Relaxed crystal structures

Y4Zr3O12 (P1), no spin, relaxed in r2SCAN:
{"group": "P1", "cell": {"a": 6.412, "b": 6.359, "c": 6.403, "alpha": 99.22, "beta": 99.16, "gamma": 99.19}, "sites": [["Y", "1a", 0.3027, 0.1345, 0.6097], ["Y", "1a", 0.8514, 0.3822, 0.6963], ["Y", "1a", 0.3834, 0.69, 0.868], ["Y", "1a", 0.6016, 0.2951, 0.1413], ["Zr", "1a", -0.0058, -0.0151, 0.0073], ["Zr", "1a", 0.129, 0.5996, 0.3086], ["Zr", "1a", 0.6734, 0.8499, 0.3992], ["O", "1a", 0.0468, 0.6693, 0.9426], ["O", "1a", 0.9557, 0.3082, 0.0991], ["O", "1a", 0.0739, 0.9192, 0.3218], ["O", "1a", 0.8901, 0.0235, 0.6892], ["O", "1a", 0.1642, 0.4282, 0.5648], ["O", "1a", 0.8145, 0.5781, 0.4136], ["O", "1a", 0.3014, 0.061, 0.9449], ["O", "1a", 0.6804, 0.9134, 0.0852], ["O", "1a", 0.4164, 0.8084, 0.5638], ["O", "1a", 0.583, 0.1613, 0.4341], ["O", "1a", 0.4133, 0.5808, 0.1954], ["O", "1a", 0.5607, 0.4114, 0.827]]}
